Relaxed structures: Fm-3m NaBr(100) on P63mc InN(11-20)

2 cells of NaBr(100) on 1 of InN(11-20), with [010] along [0001]; the film is strained by +4.1% and −2.8% in the plane and +0.1% along its normal. The learned potential PET-MAD placed the film on the substrate, for up to three pairs of terminations. DFT then relaxed up to 6 Å on each side of the interface, with the rest of the substrate held and the rest of the film rigid, and the same atoms of each slab alone.

The interface (14 Br, 26 In, 26 N and 14 Na atoms), relaxed in r2SCAN+rVV10:
80
Lattice="5.723 0 0 0 6.1322 0 0 0 56" pbc="T T F"
N 0.712 1.997 7.289
N 3.573 4.13 7.292
In 2.737 2.245 7.539
In 5.599 3.882 7.542
In 0.01 0.993 9.042
In 2.872 5.137 9.044
N 3.57 1.031 9.087
N 0.709 5.1 9.087
N 0.695 2.032 10.843
N 3.556 4.099 10.844
In 2.865 2.053 10.881
In 0.003 4.077 10.882
In 0.011 1.022 12.623
N 3.566 1.022 12.623
N 0.705 5.11 12.623
In 2.872 5.11 12.623
N 0.705 2.044 14.393
In 2.872 2.044 14.393
In 0.011 4.088 14.393
N 3.566 4.088 14.393
In 0.011 1.022 16.163
N 3.566 1.022 16.163
N 0.705 5.11 16.163
In 2.872 5.11 16.163
N 0.705 2.044 17.933
In 2.872 2.044 17.933
In 0.011 4.088 17.933
N 3.566 4.088 17.933
In 0.011 1.022 19.703
N 3.566 1.022 19.703
N 0.705 5.11 19.703
In 2.872 5.11 19.703
N 0.705 2.044 21.474
In 2.872 2.044 21.474
In 0.011 4.088 21.474
N 3.566 4.088 21.474
In 0.011 1.022 23.244
N 3.566 1.022 23.244
N 0.705 5.11 23.244
In 2.872 5.11 23.244
N 0.7 2.034 25.017
In 2.867 2.055 24.992
In 0.006 4.079 24.993
N 3.562 4.099 25.017
In 0.013 1.004 26.811
N 3.573 1.027 26.772
N 0.712 5.107 26.772
In 2.874 5.13 26.811
In 2.774 2.194 28.367
In 5.636 3.942 28.367
N 0.699 2.003 28.562
N 3.56 4.132 28.563
Na 0.489 1.506 30.852
Na 3.351 4.627 30.854
Br 3.381 1.449 31.045
Br 0.52 4.688 31.044
Br 0.482 1.545 33.916
Br 3.344 4.595 33.916
Na 3.342 1.532 33.962
Na 0.48 4.602 33.963
Na 0.481 1.538 36.877
Br 3.343 1.538 36.877
Br 0.481 4.604 36.877
Na 3.343 4.604 36.877
Br 0.481 1.538 39.824
Na 3.343 1.538 39.824
Na 0.481 4.604 39.824
Br 3.343 4.604 39.824
Na 0.481 1.538 42.771
Br 3.343 1.538 42.771
Br 0.481 4.604 42.771
Na 3.343 4.604 42.771
Br 0.487 1.536 45.702
Na 3.353 1.545 45.738
Na 0.492 4.611 45.738
Br 3.348 4.602 45.702
Na 0.486 1.538 48.596
Na 3.348 4.604 48.596
Br 3.347 1.534 48.729
Br 0.486 4.6 48.729

The strained slab of Fm-3m NaBr(100) alone (14 Br and 14 Na atoms), relaxed in r2SCAN+rVV10:
28
Lattice="5.723 0 0 0 6.1322 0 0 0 32" pbc="T T F"
Br 3.344 1.538 7.095
Br 0.483 4.604 7.095
Na 0.483 1.539 7.226
Na 3.344 4.605 7.226
Br 0.48 1.539 10.123
Na 3.342 1.539 10.088
Na 0.481 4.605 10.088
Br 3.342 4.606 10.123
Na 0.478 1.54 13.053
Br 3.34 1.54 13.053
Br 0.478 4.606 13.053
Na 3.34 4.606 13.053
Br 0.478 1.54 16
Na 3.34 1.54 16
Na 0.478 4.606 16
Br 3.34 4.606 16
Na 0.478 1.54 18.948
Br 3.34 1.54 18.948
Br 0.478 4.606 18.948
Na 3.34 4.606 18.948
Br 0.484 1.537 21.879
Na 3.351 1.546 21.915
Na 0.489 4.612 21.915
Br 3.345 4.603 21.879
Na 0.483 1.54 24.773
Na 3.345 4.606 24.773
Br 3.345 1.536 24.905
Br 0.483 4.602 24.905
